Relaxed structures from a DFT study of SiHF adsorbed on Si-terminated IrSi(011) (axes b < a < c)

They can include metastable forms and reference structures, such as a clean host or a free molecule. Learned potentials proposed many of the starting structures, and made any amorphous part.

A slab (FHIr48Si49), relaxed in rev-vdW-DF2 with the first 48 atoms held:
99
Lattice="13.176 0 0 -5.5698 11.9409 0 0 0 22.5" pbc="T T F"
Si 6.923 2.416 6
Si -0.296 2.818 6
Si 2.237 5.401 6
Si 8.194 5.803 6
Si -2.449 8.386 6
Si 3.507 8.788 6
Si 6.04 11.371 6
Si -1.179 11.774 6
Ir 0.398 0.6 6.788
Ir 4.62 2.107 6.788
Ir 8.888 3.585 6.788
Ir -0.066 5.092 6.788
Ir 4.201 6.571 6.788
Ir 8.423 8.078 6.788
Ir -0.485 9.556 6.788
Ir 3.737 11.063 6.788
Ir 6.696 0.194 7.05
Ir 10.963 1.672 7.05
Ir 2.009 3.179 7.05
Ir 6.277 4.657 7.05
Ir -2.677 6.164 7.05
Ir 1.59 7.643 7.05
Ir 5.812 9.15 7.05
Ir -3.096 10.628 7.05
Si 2.703 0.961 7.837
Si 8.66 1.364 7.837
Si 11.193 3.947 7.837
Si 3.973 4.349 7.837
Si 6.506 6.932 7.837
Si -0.713 7.334 7.837
Si 1.82 9.917 7.837
Si 7.777 10.319 7.837
Si 12.434 0.724 8.916
Si 5.215 1.126 8.916
Si 7.747 3.709 8.916
Si 0.528 4.111 8.916
Si 3.061 6.694 8.916
Si 9.018 7.096 8.916
Si -1.625 9.68 8.916
Si 4.331 10.082 8.916
Ir 10.131 0.415 9.704
Ir 1.222 1.894 9.704
Ir 5.444 3.401 9.704
Ir 9.712 4.879 9.704
Ir 0.758 6.386 9.704
Ir 5.025 7.864 9.704
Ir -3.929 9.371 9.704
Ir 0.339 10.849 9.704
Ir 7.529 1.508 9.915
Ir 7.114 5.953 9.914
Ir -1.849 7.484 9.904
Ir 2.426 8.948 9.915
Ir 6.638 10.46 9.915
Ir -2.265 11.923 9.904
Ir -1.361 3.014 9.963
Ir 2.836 4.471 9.966
Si 3.536 2.251 10.718
Si -1.177 5.289 10.703
Si 4.834 5.635 10.743
Si 7.315 8.242 10.736
Si 0.131 8.631 10.743
Si 2.628 11.232 10.737
Si -4.554 11.605 10.73
Si 9.514 2.641 10.76
Si 0.111 2.139 11.872
Si 6.135 2.506 11.877
Si 8.595 5.102 11.881
Si 1.454 5.466 11.867
Si 3.907 8.102 11.881
Si -3.236 8.443 11.878
Si -0.78 11.11 11.879
Si 5.244 11.456 11.883
Ir -2.505 6.211 12.54
Ir 6.837 0.289 12.581
Ir 10.98 1.832 12.623
Ir 6.301 4.835 12.615
Ir 1.595 7.807 12.586
Ir 5.963 9.233 12.581
Ir -3.08 10.783 12.574
Ir 4.176 1.369 12.803
Ir 8.368 2.869 12.817
Ir 2.101 3.28 12.837
Ir 3.687 5.855 12.786
Ir 8.003 7.298 12.785
Ir -1.005 8.854 12.802
Ir 3.302 10.291 12.791
Ir 7.493 11.821 12.787
Ir -0.514 4.298 12.954
Si 9.093 0.626 13.425
Si 1.865 0.991 13.417
Si 4.447 3.63 13.439
Si -0.294 6.638 13.396
Si 5.657 7.027 13.415
Si 8.215 9.577 13.406
Si 0.974 10.014 13.409
Si 10.325 4.022 13.463
Si 0.964 3.919 14.766
H 1.446 5.048 15.619
F 0.522 2.801 15.851

A slab (FHIr48Si49), relaxed in rev-vdW-DF2 with the first 48 atoms held:
99
Lattice="13.176 0 0 -5.5698 11.9409 0 0 0 22.5" pbc="T T F"
Si 6.923 2.416 6
Si -0.296 2.818 6
Si 2.237 5.401 6
Si 8.194 5.803 6
Si -2.449 8.386 6
Si 3.507 8.788 6
Si 6.04 11.371 6
Si -1.179 11.774 6
Ir 0.398 0.6 6.788
Ir 4.62 2.107 6.788
Ir 8.888 3.585 6.788
Ir -0.066 5.092 6.788
Ir 4.201 6.571 6.788
Ir 8.423 8.078 6.788
Ir -0.485 9.556 6.788
Ir 3.737 11.063 6.788
Ir 6.696 0.194 7.05
Ir 10.963 1.672 7.05
Ir 2.009 3.179 7.05
Ir 6.277 4.657 7.05
Ir -2.677 6.164 7.05
Ir 1.59 7.643 7.05
Ir 5.812 9.15 7.05
Ir -3.096 10.628 7.05
Si 2.703 0.961 7.837
Si 8.66 1.364 7.837
Si 11.193 3.947 7.837
Si 3.973 4.349 7.837
Si 6.506 6.932 7.837
Si -0.713 7.334 7.837
Si 1.82 9.917 7.837
Si 7.777 10.319 7.837
Si 12.434 0.724 8.916
Si 5.215 1.126 8.916
Si 7.747 3.709 8.916
Si 0.528 4.111 8.916
Si 3.061 6.694 8.916
Si 9.018 7.096 8.916
Si -1.625 9.68 8.916
Si 4.331 10.082 8.916
Ir 10.131 0.415 9.704
Ir 1.222 1.894 9.704
Ir 5.444 3.401 9.704
Ir 9.712 4.879 9.704
Ir 0.758 6.386 9.704
Ir 5.025 7.864 9.704
Ir -3.929 9.371 9.704
Ir 0.339 10.849 9.704
Ir 7.523 1.506 9.917
Ir -1.381 2.967 9.904
Ir 2.844 4.494 9.918
Ir 2.427 8.938 9.914
Ir 6.639 10.466 9.905
Ir -2.26 11.933 9.913
Ir 7.123 5.989 9.954
Ir -1.851 7.458 9.968
Si 3.511 2.276 10.738
Si 9.505 2.651 10.73
Si -1.153 5.238 10.719
Si 7.317 8.264 10.707
Si 0.147 8.621 10.742
Si 2.628 11.227 10.736
Si -4.557 11.614 10.742
Si 4.829 5.624 10.764
Si 0.104 2.151 11.879
Si 6.125 2.505 11.883
Si 8.589 5.13 11.867
Si 1.447 5.493 11.878
Si 3.909 8.089 11.88
Si -3.245 8.452 11.875
Si -0.779 11.088 11.879
Si 5.253 11.425 11.876
Ir 5.988 9.198 12.538
Ir 6.845 0.279 12.581
Ir 10.979 1.823 12.57
Ir 2.148 3.276 12.584
Ir 6.295 4.818 12.64
Ir 1.614 7.819 12.614
Ir -3.092 10.795 12.577
Ir 4.185 1.336 12.793
Ir 8.374 2.865 12.79
Ir -0.511 4.353 12.804
Ir 3.682 5.854 12.821
Ir -2.59 6.263 12.811
Ir -1.003 8.839 12.778
Ir 3.315 10.282 12.786
Ir 7.484 11.836 12.804
Ir 7.974 7.296 12.989
Si 9.097 0.62 13.406
Si 1.857 1.058 13.409
Si 4.405 3.611 13.43
Si 10.36 3.973 13.406
Si -0.247 6.618 13.44
Si 8.203 9.625 13.413
Si 0.968 10.011 13.412
Si 5.636 7.012 13.463
Si 9.364 6.64 14.774
H 8.919 5.538 15.684
F -3.263 7.768 15.798

A slab (FHIr48Si49), relaxed in rev-vdW-DF2 with the first 48 atoms held:
99
Lattice="13.176 0 0 -5.5698 11.9409 0 0 0 22.5" pbc="T T F"
Si 6.923 2.416 6
Si -0.296 2.818 6
Si 2.237 5.401 6
Si 8.194 5.803 6
Si -2.449 8.386 6
Si 3.507 8.788 6
Si 6.04 11.371 6
Si -1.179 11.774 6
Ir 0.398 0.6 6.788
Ir 4.62 2.107 6.788
Ir 8.888 3.585 6.788
Ir -0.066 5.092 6.788
Ir 4.201 6.571 6.788
Ir 8.423 8.078 6.788
Ir -0.485 9.556 6.788
Ir 3.737 11.063 6.788
Ir 6.696 0.194 7.05
Ir 10.963 1.672 7.05
Ir 2.009 3.179 7.05
Ir 6.277 4.657 7.05
Ir -2.677 6.164 7.05
Ir 1.59 7.643 7.05
Ir 5.812 9.15 7.05
Ir -3.096 10.628 7.05
Si 2.703 0.961 7.837
Si 8.66 1.364 7.837
Si 11.193 3.947 7.837
Si 3.973 4.349 7.837
Si 6.506 6.932 7.837
Si -0.713 7.334 7.837
Si 1.82 9.917 7.837
Si 7.777 10.319 7.837
Si 12.434 0.724 8.916
Si 5.215 1.126 8.916
Si 7.747 3.709 8.916
Si 0.528 4.111 8.916
Si 3.061 6.694 8.916
Si 9.018 7.096 8.916
Si -1.625 9.68 8.916
Si 4.331 10.082 8.916
Ir 10.131 0.415 9.704
Ir 1.222 1.894 9.704
Ir 5.444 3.401 9.704
Ir 9.712 4.879 9.704
Ir 0.758 6.386 9.704
Ir 5.025 7.864 9.704
Ir -3.929 9.371 9.704
Ir 0.339 10.849 9.704
Ir -1.366 2.981 9.904
Ir 2.832 4.48 9.904
Ir -1.847 7.474 9.915
Ir 2.429 8.953 9.916
Ir 6.633 10.456 9.914
Ir -2.258 11.93 9.915
Ir 7.552 1.533 9.963
Ir 7.098 5.953 9.966
Si 3.512 2.271 10.731
Si 9.536 2.662 10.703
Si -1.164 5.26 10.744
Si 4.791 5.648 10.718
Si 7.308 8.255 10.744
Si 0.137 8.623 10.738
Si -4.553 11.606 10.736
Si 2.617 11.231 10.76
Si 0.09 2.13 11.878
Si 6.137 2.5 11.872
Si 8.585 5.122 11.868
Si 1.468 5.483 11.879
Si 3.923 8.113 11.877
Si -3.239 8.46 11.881
Si -0.765 11.089 11.883
Si 5.237 11.439 11.881
Ir 10.934 1.85 12.541
Ir 6.835 0.279 12.624
Ir 2.144 3.261 12.576
Ir -2.529 6.239 12.586
Ir 1.618 7.812 12.582
Ir 5.964 9.248 12.616
Ir -3.084 10.8 12.582
Ir 4.185 1.34 12.788
Ir -0.481 4.326 12.803
Ir 6.33 4.784 12.84
Ir 3.721 5.857 12.804
Ir 7.994 7.311 12.788
Ir -1 8.837 12.792
Ir 3.308 10.29 12.818
Ir 7.476 11.831 12.786
Ir 8.358 2.845 12.955
Si 1.846 1.047 13.406
Si 4.356 3.603 13.418
Si 10.386 4.033 13.396
Si -0.267 6.61 13.409
Si 5.656 7.059 13.439
Si 8.223 9.591 13.415
Si 0.969 10 13.424
Si 9.095 0.611 13.463
Si 7.399 4.028 14.768
H 8.222 4.946 15.612
F 6.58 3.158 15.86
